Relaxed structures: Cmc21 Al4CO4(010) on Pnma SnS(100)

2 cells of Al4CO4(010) on 6 of SnS(100), with [001] along [001]; the film is strained by +3.7% and −2.4% in the plane and −0.7% along its normal. The learned potential PET-MAD placed the film on the substrate, for up to three pairs of terminations. DFT then relaxed up to 6 Å on each side of the interface, with the rest of the substrate held and the rest of the film rigid, and the same atoms of each slab alone.

The interface (80 Al, 20 C, 80 O, 48 S and 48 Sn atoms), relaxed in r2SCAN+rVV10:
276
Lattice="0 8.8518 0 -11.8867 0 0 0 0 57.6" pbc="T T F"
Sn -8.92 3.968 7.16
Sn -4.958 3.968 7.16
Sn -0.996 3.968 7.16
Sn -8.92 8.394 7.16
Sn -4.958 8.394 7.16
Sn -0.996 8.394 7.16
S -10.901 2.235 7.524
S -6.939 2.235 7.524
S -2.977 2.235 7.524
S -10.901 6.661 7.524
S -6.939 6.661 7.524
S -2.977 6.661 7.524
S -8.922 0.009 9.724
S -4.96 0.009 9.724
S -0.997 0.009 9.724
S -8.922 4.435 9.724
S -4.96 4.435 9.724
S -0.997 4.435 9.724
Sn -10.906 1.739 10.072
Sn -6.944 1.739 10.072
Sn -2.982 1.739 10.072
Sn -10.906 6.165 10.072
Sn -6.944 6.165 10.072
Sn -2.982 6.165 10.072
Sn -8.915 2.769 12.771
Sn -4.953 2.769 12.771
Sn -0.991 2.769 12.771
Sn -8.915 7.195 12.771
Sn -4.953 7.195 12.771
Sn -0.991 7.195 12.771
S -10.896 0.069 13.117
S -6.934 0.069 13.117
S -2.972 0.069 13.117
S -10.896 4.495 13.117
S -6.934 4.495 13.117
S -2.972 4.495 13.117
S -8.915 2.282 15.361
S -4.953 2.282 15.361
S -0.991 2.282 15.361
S -8.915 6.708 15.361
S -4.953 6.708 15.361
S -0.991 6.708 15.361
Sn -10.896 0.557 15.707
Sn -6.934 0.557 15.707
Sn -2.972 0.557 15.707
Sn -10.896 4.982 15.707
Sn -6.934 4.982 15.707
Sn -2.972 4.982 15.707
Sn -8.915 3.869 18.352
Sn -4.953 3.869 18.352
Sn -0.991 3.869 18.352
Sn -8.915 8.295 18.352
Sn -4.953 8.295 18.352
Sn -0.991 8.295 18.352
S -10.896 2.144 18.699
S -6.934 2.144 18.699
S -2.972 2.144 18.699
S -10.896 6.569 18.699
S -6.934 6.569 18.699
S -2.972 6.569 18.699
S -8.915 4.356 20.943
S -4.953 4.356 20.943
S -0.991 4.356 20.943
S -8.915 8.782 20.943
S -4.953 8.782 20.943
S -0.991 8.782 20.943
Sn -10.896 1.656 21.289
Sn -6.934 1.656 21.289
Sn -2.972 1.656 21.289
Sn -10.896 6.082 21.289
Sn -6.934 6.082 21.289
Sn -2.972 6.082 21.289
Sn -8.908 7.23 23.77
Sn -4.932 2.711 24.031
Sn -1.002 2.717 24.027
Sn -4.97 7.193 23.963
Sn -0.971 7.182 23.982
Sn -8.91 2.709 24.066
S -10.9 0.066 24.236
S -6.923 0.073 24.207
S -2.966 0.051 24.389
S -10.928 4.442 24.366
S -6.893 4.437 24.363
S -2.969 4.457 24.448
S -8.907 6.64 26.282
S -4.973 2.217 26.61
S -0.952 2.217 26.605
S -8.91 2.352 26.639
S -4.995 6.721 26.561
S -0.953 6.715 26.581
Sn -10.883 0.484 26.907
Sn -6.924 0.476 26.914
Sn -2.958 0.558 26.915
Sn -10.818 4.966 26.877
Sn -6.999 4.967 26.872
Sn -2.978 5.067 26.982
O -3.042 6.855 29.129
O -8.988 6.864 29.193
C -6.028 0.006 29.696
C -0.065 0.006 29.713
Al -4.41 7.886 29.846
Al -1.681 7.891 29.85
Al -10.348 7.891 29.926
Al -7.631 7.888 29.929
Al -8.99 5.714 30.624
Al -3.045 5.7 30.575
O -8.988 8.824 30.705
O -3.05 8.781 30.692
Al -6.013 1.287 31.033
Al -0.077 1.289 31.04
O -10.531 6.431 31.037
O -7.447 6.432 31.04
O -4.608 6.406 30.951
O -1.486 6.409 30.958
O -8.988 4.261 31.621
O -3.046 4.276 31.626
O -4.579 1.949 31.873
O -10.534 1.951 31.892
O -7.441 1.95 31.887
O -1.513 1.951 31.876
Al -6.001 6.139 31.959
Al -0.088 6.141 31.959
Al -3.045 0.948 32.11
Al -8.988 0.974 32.133
Al -10.338 3.57 32.674
Al -7.638 3.568 32.673
Al -4.388 3.564 32.671
Al -1.702 3.566 32.672
C -6.011 4.52 33.019
C -0.079 4.521 33.019
O -6.003 7.56 33.043
O -0.084 7.559 33.045
C -8.986 0.182 33.913
C -3.043 0.186 33.909
O -8.987 3.147 33.872
O -3.046 3.148 33.876
Al -10.61 8.056 34.173
Al -7.363 8.057 34.173
Al -4.661 8.06 34.18
Al -1.426 8.06 34.18
Al -6.014 5.471 34.716
Al -0.073 5.471 34.716
O -6.015 0.005 35.049
O -0.072 0.005 35.049
O -10.434 6.468 35.003
O -7.538 6.47 35.007
O -4.491 6.468 35.003
O -1.595 6.47 35.007
Al -8.986 1.756 35.104
Al -3.043 1.756 35.104
O -10.434 2.042 36.149
O -7.539 2.046 36.149
O -4.491 2.042 36.149
O -1.595 2.046 36.149
O -6.014 4.431 36.105
O -0.07 4.431 36.105
Al -8.987 6.181 36.05
Al -3.044 6.181 36.05
Al -6.016 1.067 36.433
Al -0.072 1.067 36.433
Al -10.608 3.633 36.992
Al -7.365 3.638 36.992
Al -4.664 3.633 36.992
Al -1.422 3.638 36.992
C -8.988 4.614 37.219
C -3.044 4.614 37.219
O -8.988 7.579 37.197
O -3.044 7.579 37.197
C -6.016 0.188 38.155
C -0.072 0.188 38.155
O -6.015 3.155 38.178
O -0.072 3.155 38.178
Al -10.338 8.062 38.383
Al -7.636 8.06 38.382
Al -4.395 8.062 38.383
Al -1.693 8.06 38.382
Al -8.987 5.492 38.941
Al -3.044 5.492 38.941
O -10.51 6.47 39.227
O -7.462 6.468 39.223
O -4.567 6.47 39.227
O -1.519 6.468 39.223
O -8.987 0.005 39.269
O -3.043 0.005 39.269
Al -6.015 1.756 39.324
Al -0.071 1.756 39.324
O -8.986 4.431 40.325
O -3.042 4.431 40.325
Al -6.016 6.181 40.27
Al -0.072 6.181 40.27
O -10.51 2.046 40.369
O -7.463 2.042 40.369
O -4.567 2.046 40.369
O -1.519 2.042 40.369
Al -8.987 1.067 40.653
Al -3.044 1.067 40.653
Al -10.337 3.638 41.212
Al -7.636 3.633 41.212
Al -4.394 3.638 41.212
Al -1.693 3.633 41.212
C -6.016 4.614 41.439
C -0.073 4.614 41.439
O -6.016 7.579 41.417
O -0.073 7.579 41.417
C -8.987 0.188 42.376
C -3.044 0.188 42.376
O -8.987 3.155 42.398
O -3.044 3.155 42.398
Al -10.608 8.06 42.603
Al -7.366 8.062 42.603
Al -4.665 8.06 42.603
Al -1.423 8.062 42.603
Al -6.015 5.492 43.161
Al -0.072 5.492 43.161
O -10.434 6.468 43.443
O -7.538 6.47 43.447
O -4.491 6.468 43.443
O -1.595 6.47 43.447
O -6.015 0.005 43.489
O -0.072 0.005 43.489
Al -8.986 1.756 43.544
Al -3.043 1.756 43.544
O -6.014 4.431 44.545
O -0.07 4.431 44.545
Al -8.987 6.181 44.49
Al -3.044 6.181 44.49
O -10.434 2.042 44.589
O -7.539 2.046 44.589
O -4.491 2.042 44.589
O -1.595 2.046 44.589
Al -6.016 1.067 44.873
Al -0.072 1.067 44.873
Al -10.605 3.634 45.416
Al -7.368 3.639 45.415
Al -4.662 3.634 45.416
Al -1.425 3.639 45.415
C -8.988 4.608 45.673
C -3.045 4.608 45.673
O -8.991 7.572 45.718
O -3.047 7.572 45.718
O -6.016 3.138 46.549
O -0.073 3.138 46.549
C -6.019 0.1 46.566
C -0.076 0.1 46.566
Al -10.34 7.989 46.914
Al -7.641 7.987 46.915
Al -4.397 7.989 46.914
Al -1.697 7.987 46.915
Al -8.99 5.383 47.461
Al -3.046 5.383 47.461
Al -6.02 1.716 47.63
Al -0.077 1.716 47.63
O -10.539 6.364 47.687
O -7.44 6.362 47.686
O -4.595 6.364 47.687
O -1.496 6.362 47.686
O -8.991 8.681 47.978
O -3.047 8.681 47.978
O -10.543 1.989 48.588
O -7.444 1.995 48.582
O -4.6 1.989 48.588
O -1.5 1.995 48.582
Al -6.017 5.694 48.559
Al -0.073 5.694 48.559
O -8.993 4.394 48.9
O -3.05 4.394 48.9
Al -8.991 1.292 48.979
Al -3.048 1.292 48.979
Al -10.363 3.471 49.691
Al -7.622 3.473 49.69
Al -4.42 3.471 49.691
Al -1.679 3.473 49.69
C -6.02 4.425 49.89
C -0.077 4.425 49.89
O -8.992 2.443 50.443
O -3.048 2.443 50.443

The strained slab of Cmc21 Al4CO4(010) alone (80 Al, 20 C and 80 O atoms), relaxed in r2SCAN+rVV10:
180
Lattice="0 8.8518 0 -11.8867 0 0 0 0 34.56" pbc="T T F"
O -8.987 6.859 6.627
O -3.044 6.859 6.627
C -6.016 8.838 7.18
C -0.072 8.837 7.18
Al -10.352 7.887 7.375
Al -7.622 7.887 7.376
Al -4.409 7.887 7.375
Al -1.679 7.887 7.376
Al -8.987 5.725 8.092
Al -3.044 5.726 8.091
O -8.988 8.791 8.189
O -3.044 8.792 8.189
Al -6.014 1.258 8.511
Al -0.071 1.258 8.511
O -10.54 6.412 8.481
O -7.436 6.414 8.484
O -4.597 6.412 8.481
O -1.492 6.414 8.484
O -8.987 4.26 9.087
O -3.043 4.261 9.087
O -10.529 1.938 9.367
O -7.444 1.938 9.366
O -4.586 1.938 9.367
O -1.5 1.938 9.366
Al -6.015 6.141 9.446
Al -0.072 6.141 9.446
Al -8.986 0.955 9.607
Al -3.043 0.955 9.607
Al -10.335 3.558 10.147
Al -7.638 3.558 10.146
Al -4.391 3.558 10.147
Al -1.695 3.558 10.146
C -6.015 4.516 10.499
C -0.071 4.516 10.499
O -6.013 7.556 10.532
O -0.07 7.556 10.532
O -8.986 3.144 11.35
C -8.984 0.181 11.398
C -3.041 0.181 11.398
O -3.043 3.144 11.35
Al -10.605 8.056 11.661
Al -7.364 8.057 11.662
Al -4.661 8.056 11.661
Al -1.42 8.057 11.662
Al -6.012 5.467 12.196
Al -0.069 5.467 12.196
O -6.012 0.003 12.531
O -0.069 0.003 12.531
O -10.431 6.466 12.486
O -7.536 6.468 12.489
O -4.488 6.466 12.486
O -1.592 6.468 12.489
Al -8.984 1.753 12.587
Al -3.04 1.753 12.587
Al -8.984 6.179 13.533
Al -3.041 6.179 13.533
O -10.431 2.04 13.632
O -7.536 2.044 13.632
O -4.488 2.04 13.632
O -1.592 2.044 13.632
O -6.011 4.429 13.588
O -0.068 4.429 13.588
Al -6.013 1.065 13.916
Al -0.07 1.065 13.916
Al -10.605 3.631 14.475
Al -7.362 3.635 14.474
Al -4.662 3.631 14.475
Al -1.419 3.635 14.474
C -8.985 4.612 14.702
C -3.041 4.612 14.702
O -8.985 7.577 14.68
O -3.042 7.577 14.68
C -6.013 0.186 15.638
C -0.069 0.186 15.638
O -6.013 3.153 15.661
O -0.069 3.153 15.661
Al -10.335 8.06 15.866
Al -7.633 8.058 15.865
Al -4.392 8.06 15.866
Al -1.69 8.058 15.865
Al -8.984 5.49 16.424
Al -3.041 5.49 16.424
O -10.507 6.468 16.709
O -7.46 6.466 16.706
O -4.564 6.468 16.709
O -1.516 6.466 16.706
O -8.984 0.003 16.752
O -3.041 0.003 16.752
Al -6.012 1.753 16.807
Al -0.069 1.753 16.807
O -8.983 4.429 17.808
O -3.039 4.429 17.808
Al -6.013 6.179 17.753
Al -0.069 6.179 17.753
O -10.508 2.044 17.852
O -7.46 2.04 17.852
O -4.564 2.044 17.852
O -1.516 2.04 17.852
Al -8.985 1.065 18.136
Al -3.041 1.065 18.136
Al -10.334 3.635 18.695
Al -7.633 3.631 18.695
Al -4.391 3.635 18.695
Al -1.69 3.631 18.695
C -6.013 4.612 18.922
C -0.07 4.612 18.922
O -6.013 7.577 18.9
O -0.07 7.577 18.9
C -8.984 0.186 19.858
C -3.041 0.186 19.858
O -8.984 3.153 19.881
O -3.041 3.153 19.881
Al -10.605 8.058 20.085
Al -7.363 8.06 20.086
Al -4.662 8.058 20.085
Al -1.42 8.06 20.086
Al -6.013 5.49 20.644
Al -0.069 5.49 20.644
O -10.431 6.466 20.926
O -7.536 6.468 20.93
O -4.488 6.466 20.926
O -1.592 6.468 20.93
O -6.012 0.003 20.972
O -0.069 0.003 20.972
Al -8.984 1.753 21.027
Al -3.04 1.753 21.027
O -6.011 4.429 22.028
O -0.068 4.429 22.028
Al -8.984 6.179 21.973
Al -3.041 6.179 21.973
O -10.431 2.04 22.072
O -7.536 2.044 22.072
O -4.488 2.04 22.072
O -1.592 2.044 22.072
Al -6.013 1.065 22.356
Al -0.07 1.065 22.356
Al -10.602 3.632 22.898
Al -7.365 3.637 22.898
Al -4.659 3.632 22.898
Al -1.422 3.637 22.898
C -8.985 4.606 23.156
C -3.042 4.606 23.156
O -8.988 7.57 23.201
O -3.045 7.57 23.201
C -6.016 0.098 24.049
C -0.073 0.098 24.049
O -6.013 3.136 24.032
O -0.07 3.136 24.032
Al -10.337 7.987 24.397
Al -7.638 7.985 24.397
Al -4.394 7.987 24.397
Al -1.694 7.985 24.397
Al -8.987 5.381 24.944
Al -3.044 5.381 24.944
Al -6.018 1.714 25.113
Al -0.074 1.714 25.113
O -10.536 6.361 25.169
O -7.437 6.36 25.169
O -4.592 6.361 25.169
O -1.494 6.36 25.169
O -8.988 8.679 25.461
O -3.044 8.679 25.461
Al -6.014 5.692 26.042
Al -0.07 5.692 26.042
O -10.541 1.987 26.07
O -7.441 1.993 26.065
O -4.597 1.987 26.07
O -1.497 1.993 26.065
O -8.991 4.392 26.383
O -3.047 4.392 26.383
Al -8.989 1.29 26.462
Al -3.045 1.29 26.462
Al -10.36 3.469 27.174
Al -7.62 3.471 27.173
Al -4.417 3.469 27.174
Al -1.676 3.471 27.173
C -6.018 4.423 27.373
C -0.074 4.423 27.373
O -8.989 2.441 27.926
O -3.046 2.441 27.926
